Relaxed structures from a DFT study of the intrinsic stacking fault on (111) in a random diamond-cubic Si0.5Ge0.5 alloy

They can include metastable forms and reference structures, such as a clean host or a free molecule. Learned potentials proposed many of the starting structures, and made any amorphous part.

The alloy (72 Ge and 72 Si atoms), relaxed in r2SCAN:
144
Lattice="11.7766 -6.7992 0 0 13.5985 0 -1.9628 1.1332 19.2686" pbc="T T T"
Si 1.994 -1.102 0.418
Ge 5.865 -1.148 0.375
Si 9.834 -1.131 0.398
Ge 3.894 2.245 0.387
Si 0.017 2.296 0.418
Si 7.871 2.257 0.395
Si 1.938 5.651 0.403
Ge 5.904 5.677 0.408
Ge 9.796 5.664 0.41
Ge -0.021 9.044 0.39
Si 3.954 9.077 0.426
Ge 7.835 9.062 0.432
Ge 9.784 -1.167 2.82
Si 1.991 -1.099 2.803
Ge 5.878 -1.138 2.846
Ge 7.824 2.241 2.812
Si -0.035 2.289 2.8
Si 1.989 5.684 2.786
Si 9.791 5.703 2.828
Si 3.957 9.04 2.803
Ge 0.005 9.078 2.84
Ge 3.927 2.243 2.854
Ge 5.896 5.675 2.863
Si 7.879 9.043 2.858
Si 9.807 -3.435 3.639
Ge 0.002 0.014 3.616
Ge 1.921 3.429 3.598
Si 5.885 3.396 3.62
Ge 9.792 3.446 3.627
Ge 0.024 6.772 3.645
Si 3.907 6.818 3.596
Si 7.872 6.815 3.63
Ge 2.022 10.228 3.6
Si 3.909 -0.024 3.657
Si 7.842 -0.016 3.654
Ge 5.906 10.147 3.673
Si 9.807 -3.397 6.018
Si 3.929 -0.051 6.017
Si 7.847 -0.062 6.015
Si -0.027 0.027 6.026
Ge 1.916 3.424 6.033
Ge 5.92 3.388 6.01
Si -0.002 6.761 6.04
Ge 3.95 6.844 6.004
Ge 7.864 6.825 6.035
Ge 2.001 10.224 6.048
Si 5.908 -3.399 6.083
Ge 9.786 3.407 6.06
Si 9.838 -5.631 6.799
Si 7.864 -2.286 6.823
Ge 1.967 1.102 6.794
Ge 5.892 1.079 6.834
Ge 9.803 1.079 6.82
Si -0.053 4.544 6.822
Ge 3.931 4.544 6.819
Si 7.842 4.554 6.842
Si 3.975 -2.267 6.854
Ge 1.932 7.918 6.871
Si 5.903 7.97 6.855
Ge 0 11.372 6.858
Ge 9.811 -5.663 9.196
Si 7.87 -2.248 9.198
Ge 1.982 1.116 9.229
Si 5.905 1.123 9.24
Ge 7.812 4.524 9.238
Ge -0.013 4.592 9.226
Si 5.863 7.936 9.222
Si 3.951 11.292 9.215
Ge 9.814 1.122 9.274
Ge 3.923 4.578 9.257
Si 1.965 7.944 9.277
Si 0.012 11.286 9.253
Ge 7.819 -4.501 10.035
Ge 5.894 -1.143 10.035
Si 7.822 2.246 10.008
Ge 0.005 2.29 10.039
Ge 9.842 5.64 10.048
Si 1.958 5.709 10.038
Si 5.88 5.717 10.028
Si 0.024 9.062 10.048
Si 3.928 9.056 9.994
Ge 1.981 12.408 10.022
Si 9.773 -1.151 10.06
Ge 3.96 2.265 10.078
Si 7.882 -4.486 12.447
Si 9.761 -1.168 12.422
Si 5.885 -1.107 12.447
Ge 7.84 2.226 12.401
Ge 1.978 5.636 12.44
Ge 5.875 5.69 12.425
Si 9.849 5.688 12.443
Ge 3.941 9.048 12.404
Si 0.003 9.064 12.41
Ge 1.973 -1.108 12.461
Si 3.894 2.243 12.484
Ge -0.015 2.283 12.479
Si -0.01 0.007 13.23
Si 3.951 0.01 13.241
Si 7.842 -0.036 13.205
Ge 9.831 3.409 13.205
Ge -0.051 6.79 13.195
Ge 7.891 6.838 13.217
Ge 5.913 -3.37 13.261
Si 9.795 -3.375 13.267
Si 1.968 3.371 13.278
Ge 5.862 3.38 13.251
Si 3.923 6.804 13.251
Ge 1.952 10.183 13.258
Si 9.797 -3.386 15.642
Ge 0.004 0.049 15.626
Ge 7.814 -0.031 15.61
Si 1.928 3.385 15.645
Si 5.882 3.37 15.642
Ge -0.004 6.747 15.638
Si 3.939 6.8 15.607
Si 5.883 -3.367 15.668
Ge 3.917 0.001 15.65
Ge 9.828 3.386 15.652
Ge 7.878 6.834 15.659
Si 2.014 10.206 15.652
Si 9.826 -5.614 16.444
Si 7.843 -2.293 16.429
Si 5.883 1.144 16.422
Si 1.962 1.164 16.45
Ge 3.914 4.526 16.396
Ge 1.988 7.934 16.419
Ge 0.054 11.341 16.449
Ge 9.8 1.094 16.489
Si -0.018 4.486 16.46
Ge 7.822 4.524 16.474
Ge 5.862 7.964 16.453
Si 3.939 11.32 16.463
Ge 7.873 -2.255 18.848
Si 1.938 1.122 18.832
Ge 5.922 1.137 18.836
Ge 9.847 -5.633 18.865
Si 9.81 1.095 18.904
Si -0.027 4.547 18.86
Ge 3.948 4.511 18.856
Si 7.823 4.519 18.889
Ge 1.93 7.948 18.878
Si 5.883 7.943 18.868
Si 3.906 11.308 18.853
Ge 0.032 11.356 18.906

The alloy (72 Ge and 72 Si atoms), relaxed in r2SCAN:
144
Lattice="11.7766 -6.7992 0 0 13.5985 0 0 -2.2664 19.2691" pbc="T T T"
Ge 7.827 -4.545 0.392
Ge 5.86 -1.153 0.375
Si 1.982 -1.097 0.417
Si 9.832 -1.146 0.388
Si 0.027 2.277 0.392
Si 3.896 2.263 0.4
Ge 7.863 2.275 0.396
Ge 11.755 2.258 0.427
Ge 1.945 5.634 0.371
Si 5.908 5.677 0.435
Ge 9.8 5.665 0.431
Si 3.962 9.089 0.434
Ge 11.752 -4.561 2.815
Ge 5.891 -1.155 2.845
Ge 9.784 -1.158 2.807
Si 1.929 -1.109 2.799
Si 3.947 2.291 2.783
Si 11.752 2.3 2.839
Si 5.916 5.639 2.81
Ge 1.97 5.672 2.826
Si 3.959 9.095 2.814
Ge 7.843 -4.534 2.858
Ge 7.854 2.275 2.854
Si 9.844 5.644 2.858
Si 11.771 -6.83 3.637
Ge 3.886 0.033 3.593
Si 7.846 -0.003 3.617
Ge 11.756 0.039 3.623
Ge 1.987 3.375 3.65
Si 5.868 3.416 3.596
Si 9.83 3.415 3.629
Ge 3.981 6.824 3.605
Ge 1.966 10.212 3.617
Si 5.873 -3.42 3.661
Si 9.809 -3.413 3.655
Ge 7.87 6.747 3.674
Si 11.769 -6.793 6.016
Si 9.811 -3.46 6.017
Si 5.891 -3.447 6.02
Ge 3.879 0.026 6.029
Ge 7.882 -0.01 6.008
Si 1.96 3.363 6.043
Ge 5.912 3.444 6.003
Ge 9.823 3.426 6.035
Si 1.935 10.228 6.026
Ge 11.749 0.005 6.057
Ge 3.96 6.824 6.051
Si 7.87 6.801 6.084
Si 9.826 -5.682 6.824
Ge 3.928 -2.294 6.795
Ge 7.855 -2.318 6.834
Ge 11.765 -2.319 6.825
Si 1.91 1.146 6.821
Ge 5.893 1.147 6.819
Si 9.805 1.155 6.839
Si 0.022 11.37 6.797
Ge 3.895 4.519 6.873
Si 7.863 4.571 6.856
Si 5.936 7.934 6.852
Ge 1.959 7.975 6.858
Si 9.833 -5.645 9.2
Ge 3.945 -2.282 9.23
Si 7.869 -2.276 9.24
Ge 9.775 1.125 9.236
Ge 1.951 1.192 9.226
Si 7.825 4.536 9.222
Ge 11.773 4.538 9.194
Si 5.913 7.893 9.214
Ge 5.884 1.179 9.257
Ge -0.001 4.522 9.278
Si 3.928 4.544 9.278
Si 1.973 7.887 9.253
Ge 7.856 -4.544 10.037
Si 9.784 -1.152 10.01
Ge 1.968 -1.111 10.038
Si 3.921 2.309 10.04
Si 7.844 2.315 10.026
Si 1.988 5.661 10.048
Si 5.89 5.657 9.993
Ge 9.781 5.697 10.033
Ge 0.029 9.042 10.047
Ge 3.944 9.008 10.02
Si 11.738 -4.551 10.062
Ge 5.925 -1.135 10.076
Si 11.728 -4.568 12.425
Ge 9.801 -1.172 12.404
Ge 3.941 2.234 12.442
Ge 7.838 2.287 12.422
Ge 5.904 5.647 12.403
Si 1.967 5.661 12.409
Si 9.844 5.711 12.444
Si 0.037 9.089 12.444
Si 7.846 -4.51 12.45
Si 5.86 -1.158 12.482
Ge 1.949 -1.121 12.477
Ge 3.937 9.089 12.46
Si 5.911 -3.39 13.242
Si 9.806 -3.437 13.202
Ge 1.915 3.39 13.207
Si 5.887 3.403 13.247
Ge 9.851 3.438 13.212
Ge 0.019 6.81 13.198
Si 1.956 10.205 13.234
Si 11.758 -6.778 13.261
Si 3.935 -0.032 13.272
Ge 7.823 -0.019 13.262
Ge 3.914 6.781 13.258
Ge 7.876 6.824 13.265
Si 11.76 -6.791 15.634
Ge 9.776 -3.431 15.604
Si 3.895 -0.018 15.636
Si 5.903 3.4 15.601
Ge 0.016 6.789 15.641
Ge 1.971 10.248 15.633
Ge 5.873 -3.394 15.652
Si 7.842 -0.025 15.658
Ge 1.963 3.349 15.657
Ge 9.837 3.434 15.653
Si 3.976 6.805 15.651
Si 7.846 6.825 15.673
Si 9.808 -5.695 16.42
Si 7.844 -2.258 16.418
Si 1.95 1.074 16.448
Ge 5.867 1.134 16.405
Ge 3.965 4.537 16.431
Si 0.008 11.379 16.434
Ge 11.757 -2.297 16.484
Si 3.923 -2.228 16.47
Ge 9.793 1.127 16.469
Ge 7.822 4.554 16.466
Ge 2.016 7.938 16.452
Si 5.898 7.923 16.453
Ge 9.845 -5.668 18.836
Ge 7.879 -2.29 18.829
Si 1.961 1.09 18.843
Si 5.863 7.914 18.837
Si 11.748 -2.283 18.894
Si 3.901 -2.238 18.865
Si 9.814 1.142 18.878
Ge 5.849 1.156 18.87
Si 7.822 4.512 18.889
Ge 3.957 4.555 18.895
Ge 1.998 7.956 18.911
Ge 0.024 11.354 18.851

The alloy (72 Ge and 72 Si atoms), relaxed in r2SCAN:
144
Lattice="11.7766 -6.7992 0 0 13.5985 0 1.9628 1.1332 19.2699" pbc="T T T"
Ge 11.809 -4.51 0.439
Si 5.871 -1.135 0.397
Ge 9.831 -1.128 0.404
Si 11.755 2.232 0.393
Si 3.895 2.267 0.407
Ge 7.867 2.269 0.41
Si 1.947 5.637 0.382
Si 5.907 5.688 0.433
Ge 9.784 5.656 0.378
Ge 3.961 9.071 0.394
Si 7.824 9.056 0.407
Ge 1.992 12.492 0.417
Si 5.906 -1.108 2.79
Ge 11.744 2.239 2.813
Si 3.881 2.28 2.795
Ge 1.933 5.623 2.812
Si 5.921 5.692 2.806
Ge 9.815 5.676 2.843
Si 7.868 9.039 2.792
Ge 3.941 9.081 2.841
Si 1.944 12.507 2.83
Si 11.81 -4.553 2.861
Ge 9.805 -1.137 2.865
Ge 7.859 2.244 2.869
Ge 3.928 0.011 3.623
Si 1.956 3.363 3.649
Ge 5.842 3.426 3.59
Si 9.812 3.402 3.628
Ge 3.946 6.774 3.642
Si 7.837 6.823 3.604
Si 11.793 6.814 3.619
Ge 1.942 10.244 3.615
Ge 5.948 10.23 3.613
Ge 9.826 -3.457 3.664
Si 7.826 -0.029 3.65
Si 11.773 -0.018 3.661
Si 7.848 -0.053 6.013
Si 11.775 -0.062 6.02
Si 3.898 0.027 6.03
Si 1.955 3.403 6.024
Ge 5.836 3.421 6.028
Ge 9.846 3.393 6.015
Si 3.919 6.762 6.038
Ge 7.879 6.847 6.008
Ge 11.786 6.823 6.028
Si 9.83 -3.402 6.078
Ge 1.934 10.206 6.052
Ge 5.927 10.225 6.056
Si 11.785 -2.288 6.822
Ge 5.89 1.102 6.798
Ge 9.813 1.078 6.827
Si 1.983 1.167 6.797
Si 3.871 4.545 6.824
Ge 7.852 4.544 6.815
Si 11.769 4.555 6.842
Ge 1.95 7.881 6.824
Si 7.901 -2.267 6.856
Ge 5.855 7.917 6.869
Si 9.829 7.97 6.859
Ge 3.921 11.372 6.858
Si 7.878 -2.306 9.217
Si 11.793 -2.248 9.198
Ge 1.958 1.137 9.195
Ge 5.908 1.117 9.233
Si 9.828 1.123 9.234
Ge 11.74 4.524 9.239
Ge 3.912 4.593 9.228
Si 9.79 7.935 9.225
Ge 7.845 4.578 9.253
Ge 1.962 7.924 9.278
Si 5.89 7.943 9.275
Si 3.935 11.286 9.253
Ge 11.746 -4.501 10.036
Ge 5.907 -1.193 10.021
Ge 9.822 -1.142 10.037
Si 11.744 2.246 10.007
Ge 3.931 2.29 10.04
Si 5.885 5.709 10.038
Si 9.806 5.714 10.025
Si 3.954 9.063 10.048
Si 7.853 9.056 9.994
Ge 7.888 2.267 10.076
Si 1.921 5.65 10.059
Ge 1.994 12.443 10.051
Si 11.809 -4.486 12.447
Si 9.813 -1.107 12.448
Ge 11.761 2.226 12.402
Si 1.911 5.634 12.422
Ge 5.907 5.635 12.438
Ge 9.802 5.687 12.421
Ge 7.867 9.047 12.404
Si 3.936 9.065 12.409
Si 2.002 12.492 12.447
Ge 5.901 -1.111 12.461
Si 7.824 2.244 12.481
Ge 3.914 2.283 12.481
Si 3.922 0.009 13.237
Si 7.876 0.011 13.235
Si 11.768 -0.036 13.213
Ge 3.877 6.79 13.193
Si 7.851 6.802 13.248
Ge 11.813 6.837 13.215
Ge 1.98 10.208 13.186
Ge 9.838 -3.371 13.259
Si 1.945 3.426 13.264
Si 5.9 3.37 13.276
Ge 9.785 3.382 13.264
Ge 5.882 10.182 13.271
Ge 7.84 0.007 15.641
Ge 11.739 -0.032 15.621
Ge 3.938 0.053 15.636
Si 1.947 3.415 15.638
Si 5.862 3.385 15.643
Ge 3.926 6.745 15.635
Si 7.866 6.797 15.601
Ge 1.977 10.183 15.623
Si 9.807 -3.367 15.665
Si 9.803 3.375 15.661
Ge 11.796 6.832 15.657
Si 5.945 10.206 15.671
Si 11.767 -2.3 16.43
Si 9.801 1.142 16.422
Si 1.971 1.185 16.422
Si 3.915 4.481 16.449
Ge 7.833 4.535 16.423
Ge 5.921 7.924 16.424
Ge 3.967 11.336 16.437
Si 7.873 -2.264 16.468
Si 5.899 1.172 16.468
Ge 11.759 4.518 16.466
Ge 1.956 7.9 16.479
Ge 9.779 7.965 16.459
Ge 11.755 -2.293 18.85
Ge 9.79 1.118 18.834
Ge 1.967 1.151 18.83
Si 3.944 4.537 18.843
Si 7.877 -2.244 18.861
Si 5.918 1.161 18.861
Si 11.797 4.506 18.879
Ge 7.824 4.562 18.895
Si 1.988 7.928 18.889
Ge 5.894 7.894 18.886
Si 9.769 7.95 18.882
Ge 3.904 11.317 18.887

The alloy (72 Ge and 72 Si atoms), relaxed in r2SCAN:
144
Lattice="11.7766 -6.7992 0 0 13.5985 0 0 -2.2664 19.2703" pbc="T T T"
Ge 9.798 -5.667 0.416
Si 3.962 -2.257 0.398
Ge 7.83 -2.281 0.364
Si 1.981 1.148 0.39
Ge 5.86 1.123 0.355
Si 9.832 1.144 0.366
Si 0.026 4.529 0.357
Si 3.891 4.508 0.401
Ge 11.759 4.533 0.413
Ge 7.864 4.553 0.369
Ge 1.949 7.905 0.366
Si 5.91 7.955 0.412
Si 9.838 -5.657 2.84
Si 3.953 -2.286 2.787
Ge 7.845 -2.285 2.833
Ge 11.759 -2.311 2.78
Si 1.931 1.101 2.773
Ge 5.898 1.146 2.814
Ge 9.785 1.167 2.781
Si 3.952 4.502 2.781
Ge 7.854 4.541 2.828
Si 11.744 4.572 2.835
Ge 1.967 7.931 2.813
Si 5.911 7.97 2.796
Si 11.769 -6.785 3.617
Si 5.862 -3.416 3.623
Si 9.812 -3.44 3.632
Ge 3.892 -0.023 3.579
Si 7.853 0 3.597
Ge 11.756 -0.014 3.614
Ge 1.999 3.359 3.616
Si 5.882 3.418 3.595
Si 9.828 3.428 3.614
Ge 3.978 6.776 3.589
Ge 1.954 10.243 3.619
Ge 7.863 6.849 3.659
Si 11.767 -6.784 6.018
Si 9.812 -3.462 6.017
Si 5.888 -3.448 6.009
Ge 3.877 0.011 6.032
Ge 7.882 -0.006 6.007
Si 1.959 3.361 6.033
Ge 5.915 3.444 6.014
Ge 9.823 3.426 6.035
Si 1.935 10.228 6.041
Ge 11.747 -0.005 6.062
Ge 3.962 6.811 6.052
Si 7.87 6.819 6.087
Si 9.827 -5.679 6.84
Ge 3.93 -2.303 6.813
Ge 7.852 -2.319 6.833
Ge 11.766 -2.327 6.834
Si 1.912 1.145 6.822
Ge 5.89 1.141 6.826
Si 9.806 1.154 6.842
Si 0.02 11.374 6.801
Ge 3.891 4.51 6.882
Si 7.866 4.581 6.854
Si 5.932 7.937 6.855
Ge 1.959 7.968 6.86
Si 9.833 -5.644 9.213
Ge 3.947 -2.285 9.245
Si 7.867 -2.275 9.24
Ge 9.776 1.125 9.238
Ge 1.953 1.194 9.228
Si 7.827 4.543 9.222
Ge 11.77 4.542 9.198
Si 5.909 7.896 9.217
Ge 5.884 1.178 9.264
Ge 0 4.519 9.286
Si 3.926 4.541 9.286
Si 1.972 7.886 9.256
Ge 7.854 -4.54 10.041
Si 9.783 -1.151 10.01
Ge 1.968 -1.108 10.04
Si 3.921 2.308 10.049
Si 7.845 2.32 10.023
Si 5.89 5.66 9.993
Ge 9.781 5.701 10.045
Ge 3.942 9.006 10.032
Si 11.74 -4.551 10.07
Ge 5.926 -1.134 10.086
Si 1.988 5.662 10.055
Ge 0.028 9.045 10.05
Si 11.729 -4.567 12.432
Ge 9.801 -1.172 12.404
Ge 7.841 2.291 12.42
Si 1.968 5.661 12.416
Ge 5.903 5.651 12.403
Si 0.035 9.09 12.447
Si 7.845 -4.505 12.453
Si 5.86 -1.158 12.492
Ge 1.949 -1.117 12.479
Ge 3.942 2.234 12.451
Si 9.845 5.713 12.456
Ge 3.936 9.088 12.471
Si 9.805 -3.436 13.206
Ge 1.915 3.389 13.214
Si 5.89 3.406 13.245
Ge 9.85 3.437 13.224
Ge 0.018 6.808 13.201
Si 1.954 10.207 13.234
Si 11.761 -6.776 13.271
Si 5.911 -3.391 13.253
Si 3.933 -0.035 13.282
Ge 7.825 -0.016 13.26
Ge 3.915 6.778 13.269
Ge 7.873 6.829 13.266
Si 11.765 -6.789 15.645
Ge 9.776 -3.433 15.61
Si 3.894 -0.023 15.649
Si 5.906 3.402 15.597
Ge 0.015 6.783 15.644
Ge 1.968 10.249 15.63
Ge 5.875 -3.398 15.665
Si 7.843 -0.024 15.655
Ge 1.964 3.345 15.662
Ge 9.833 3.433 15.667
Si 3.976 6.8 15.664
Si 7.842 6.831 15.673
Si 9.807 -5.697 16.419
Si 7.846 -2.254 16.418
Ge 5.868 1.135 16.394
Ge 3.966 4.527 16.432
Ge 2.011 7.941 16.441
Si 0.008 11.38 16.434
Ge 11.759 -2.302 16.485
Si 3.922 -2.239 16.474
Si 1.955 1.079 16.464
Ge 9.794 1.122 16.469
Ge 7.819 4.568 16.465
Si 5.897 7.922 16.468
Ge 9.843 -5.654 18.816
Si 3.893 -2.285 18.848
Ge 7.876 -2.246 18.81
Si 1.965 1.123 18.847
Ge 5.849 1.157 18.836
Si 5.863 7.913 18.839
Ge 0.025 11.359 18.831
Si 11.749 -2.29 18.88
Si 9.818 1.11 18.862
Ge 3.97 4.502 18.879
Si 7.827 4.564 18.87
Ge 1.998 7.948 18.876

The alloy (72 Ge and 72 Si atoms), relaxed in r2SCAN:
144
Lattice="11.7766 -6.7992 0 0 13.5985 0 1.9628 1.1332 19.2702" pbc="T T T"
Ge 7.835 -2.274 0.352
Si 11.812 -2.264 0.366
Ge 5.862 1.109 0.362
Si 9.838 1.134 0.387
Si 1.987 1.158 0.402
Si 3.877 4.507 0.4
Ge 11.757 4.535 0.397
Ge 7.866 4.553 0.366
Ge 1.942 7.899 0.38
Si 5.905 7.946 0.406
Ge 9.795 7.933 0.403
Si 3.954 11.351 0.384
Ge 7.859 -2.251 2.811
Ge 11.817 -2.27 2.794
Si 1.929 1.147 2.794
Ge 5.901 1.103 2.821
Ge 9.827 1.141 2.814
Si 3.886 4.499 2.779
Ge 7.884 4.573 2.825
Si 11.748 4.575 2.813
Ge 1.94 7.913 2.834
Si 5.922 7.918 2.787
Si 9.816 7.915 2.823
Si 3.915 11.335 2.766
Ge 3.875 -0.021 3.626
Si 7.869 -0.002 3.642
Si 11.772 -0.021 3.649
Si 1.984 3.375 3.625
Ge 5.866 3.42 3.586
Si 9.847 3.425 3.6
Ge 3.964 6.763 3.612
Si 7.869 6.848 3.6
Si 11.764 6.815 3.58
Ge 1.944 10.241 3.582
Ge 5.854 10.184 3.597
Ge 9.834 -3.433 3.654
Si 11.77 -0.065 6.027
Si 3.887 0.015 6.045
Si 7.862 -0.045 6.018
Si 1.956 3.405 6.021
Ge 5.844 3.42 6.037
Ge 9.849 3.395 6.01
Si 3.926 6.759 6.031
Ge 11.783 6.828 6.014
Ge 7.883 6.851 6.019
Ge 1.94 10.209 6.042
Si 9.838 -3.393 6.082
Ge 5.907 10.216 6.058
Si 7.895 -2.268 6.842
Si 11.79 -2.286 6.837
Ge 5.89 1.096 6.798
Ge 9.819 1.085 6.846
Si 1.979 1.169 6.802
Si 3.875 4.545 6.824
Ge 7.858 4.546 6.829
Si 11.773 4.558 6.835
Ge 1.953 7.88 6.819
Ge 5.854 7.912 6.884
Si 9.834 7.977 6.863
Ge 3.916 11.367 6.883
Si 7.871 -2.307 9.208
Si 11.794 -2.248 9.211
Ge 1.952 1.137 9.2
Ge 5.906 1.113 9.234
Si 9.83 1.126 9.248
Ge 11.742 4.526 9.233
Ge 3.914 4.593 9.228
Si 9.793 7.939 9.228
Ge 7.849 4.578 9.267
Ge 1.963 7.923 9.275
Si 5.89 7.94 9.287
Si 3.932 11.283 9.273
Ge 5.906 -1.194 10.028
Ge 9.814 -1.144 10.037
Si 11.747 2.25 10.009
Ge 3.928 2.288 10.036
Si 5.883 5.706 10.047
Si 9.81 5.717 10.027
Si 7.853 9.057 9.994
Ge 11.743 -4.501 10.05
Ge 7.884 2.263 10.085
Si 1.923 5.65 10.063
Si 3.95 9.057 10.059
Ge 1.987 12.443 10.059
Si 9.806 -1.107 12.45
Ge 11.764 2.229 12.403
Si 1.913 5.634 12.425
Ge 5.904 5.633 12.449
Ge 9.805 5.69 12.424
Ge 7.868 9.049 12.405
Si 3.931 9.059 12.419
Si 11.807 -4.487 12.46
Ge 5.901 -1.111 12.469
Si 7.821 2.241 12.491
Ge 3.911 2.28 12.477
Si 1.996 12.489 12.453
Si 3.918 0.007 13.235
Si 11.767 -0.036 13.202
Ge 3.877 6.789 13.212
Si 7.852 6.804 13.247
Ge 11.815 6.838 13.232
Ge 1.981 10.208 13.203
Ge 9.837 -3.368 13.269
Si 7.875 0.01 13.255
Si 1.948 3.425 13.265
Si 5.895 3.366 13.28
Ge 9.787 3.384 13.259
Ge 5.88 10.179 13.268
Ge 3.932 0.049 15.632
Ge 11.74 -0.03 15.606
Si 1.952 3.413 15.639
Si 5.856 3.381 15.647
Si 7.867 6.801 15.6
Ge 1.978 10.184 15.643
Si 9.807 -3.363 15.676
Ge 7.839 0.005 15.669
Si 9.804 3.379 15.654
Ge 3.926 6.746 15.659
Ge 11.799 6.832 15.676
Si 5.941 10.201 15.663
Si 11.775 -2.294 16.421
Si 1.975 1.185 16.435
Si 9.812 1.15 16.416
Ge 7.829 4.534 16.406
Ge 5.925 7.927 16.43
Ge 3.974 11.337 16.441
Si 7.86 -2.276 16.473
Si 5.883 1.166 16.47
Si 3.916 4.479 16.458
Ge 11.756 4.516 16.473
Ge 1.945 7.897 16.482
Ge 9.781 7.968 16.459
Si 7.824 -2.285 18.846
Ge 11.813 -2.249 18.819
Si 5.853 1.122 18.843
Ge 1.993 1.167 18.832
Ge 9.845 1.157 18.807
Si 3.925 4.523 18.838
Si 11.78 4.501 18.868
Ge 7.807 4.551 18.855
Si 1.936 7.908 18.876
Ge 5.924 7.9 18.877
Si 9.787 7.962 18.859
Ge 3.959 11.341 18.876

The alloy (72 Ge and 72 Si atoms), relaxed in r2SCAN:
144
Lattice="11.7766 -6.7992 0 0 13.5985 0 -1.9628 1.1332 19.2703" pbc="T T T"
Si 0.023 4.529 0.349
Ge 7.831 -2.277 0.364
Si 3.964 -2.244 0.393
Si 1.999 1.145 0.401
Ge 5.858 1.116 0.369
Si 9.83 1.131 0.378
Si 3.893 4.517 0.404
Ge 7.859 4.556 0.36
Ge 1.951 7.9 0.37
Ge 9.79 7.937 0.41
Si 5.903 7.953 0.411
Ge -0.014 11.328 0.398
Ge 7.863 -2.267 2.83
Si 3.944 -2.23 2.781
Si 1.996 1.101 2.79
Ge 5.875 1.129 2.836
Ge 9.786 1.119 2.796
Ge -0.019 4.483 2.766
Si 3.95 4.543 2.787
Ge 7.82 4.579 2.815
Ge 2.007 7.912 2.82
Si 5.893 7.927 2.797
Si 9.778 7.947 2.833
Si -0.003 11.349 2.809
Si 9.808 -3.43 3.635
Ge -0.009 0.016 3.612
Si 3.909 -0.025 3.62
Si 7.84 -0.007 3.647
Ge 2.004 3.374 3.577
Si 5.867 3.418 3.585
Ge 9.823 3.426 3.612
Ge 0.005 6.772 3.641
Si 3.982 6.778 3.583
Si 7.834 6.849 3.603
Ge 1.979 10.241 3.587
Ge 5.854 10.184 3.65
Si 9.804 -3.393 6.027
Si 3.926 -0.052 6.006
Si 7.847 -0.059 6.025
Si -0.029 0.025 6.038
Ge 1.928 3.412 6.031
Ge 5.911 3.396 5.999
Si -0.011 6.76 6.048
Ge 3.969 6.832 6.008
Ge 7.853 6.833 6.028
Si 5.899 -3.393 6.081
Ge 9.791 3.402 6.062
Ge 1.993 10.225 6.051
Si 9.833 -5.63 6.803
Si 7.858 -2.284 6.831
Ge 1.968 1.096 6.808
Ge 5.886 1.084 6.832
Ge 9.799 1.08 6.841
Si -0.047 4.539 6.819
Ge 3.931 4.541 6.841
Si 7.84 4.556 6.829
Si 3.968 -2.263 6.855
Ge 1.936 7.912 6.861
Si 5.903 7.978 6.866
Ge -0.004 11.372 6.876
Si 7.868 -2.248 9.206
Ge 1.984 1.113 9.241
Si 5.903 1.126 9.239
Ge 7.813 4.525 9.23
Ge -0.008 4.588 9.225
Si 5.865 7.941 9.231
Ge 9.806 7.935 9.2
Si 3.948 11.295 9.217
Ge 9.813 1.122 9.291
Ge 3.923 4.577 9.275
Si 1.968 7.941 9.272
Si 0.01 11.286 9.267
Ge 7.821 -4.5 10.048
Ge 5.892 -1.141 10.038
Si 7.819 2.249 10.011
Ge 0.005 2.286 10.039
Si 1.959 5.709 10.044
Si 5.886 5.717 10.029
Si 3.928 9.058 9.994
Ge 1.982 12.405 10.033
Si 9.777 -1.155 10.063
Ge 3.962 2.262 10.089
Ge 9.84 5.641 10.055
Si 0.029 9.058 10.053
Si 9.765 -1.169 12.427
Si 5.883 -1.105 12.449
Ge 7.838 2.229 12.404
Ge 1.978 5.635 12.447
Ge 5.882 5.689 12.425
Ge 3.941 9.048 12.403
Si 0.007 9.059 12.416
Si 7.883 -4.486 12.46
Ge 1.975 -1.111 12.472
Si 3.897 2.241 12.494
Ge -0.014 2.28 12.479
Si 9.847 5.69 12.45
Si -0.01 0.008 13.237
Si 7.842 -0.035 13.204
Ge 9.832 3.409 13.201
Ge -0.05 6.788 13.213
Si 3.927 6.804 13.243
Ge 7.888 6.838 13.233
Ge 5.909 -3.368 13.263
Si 9.799 -3.375 13.272
Si 3.95 0.009 13.253
Si 1.968 3.367 13.278
Ge 5.86 3.384 13.263
Ge 1.953 10.179 13.267
Si 9.802 -3.386 15.646
Ge 7.812 -0.029 15.608
Ge 0.003 0.051 15.634
Si 1.928 3.381 15.644
Ge 9.828 3.386 15.644
Si 3.942 6.8 15.596
Si 5.876 -3.364 15.669
Ge 3.912 0.003 15.664
Si 5.877 3.377 15.657
Ge -0.001 6.745 15.661
Ge 7.871 6.834 15.678
Si 2.014 10.202 15.661
Si 9.823 -5.613 16.445
Si 7.842 -2.295 16.414
Si 5.881 1.147 16.418
Ge 3.902 4.532 16.398
Ge 2.002 7.927 16.423
Ge 0.051 11.339 16.441
Ge 9.797 1.1 16.484
Si 1.96 1.165 16.464
Si -0.007 4.479 16.469
Ge 7.829 4.518 16.476
Ge 5.853 7.97 16.459
Si 3.934 11.323 16.472
Ge 9.843 -5.633 18.844
Ge 7.877 -2.252 18.808
Si 1.935 1.119 18.835
Ge 5.912 1.153 18.811
Ge 3.882 4.552 18.843
Si 3.9 11.316 18.846
Si 9.787 1.109 18.879
Si 0.007 4.522 18.855
Si 7.853 4.502 18.872
Ge 2.005 7.903 18.866
Si 5.858 7.967 18.861
Ge 0.042 11.345 18.876
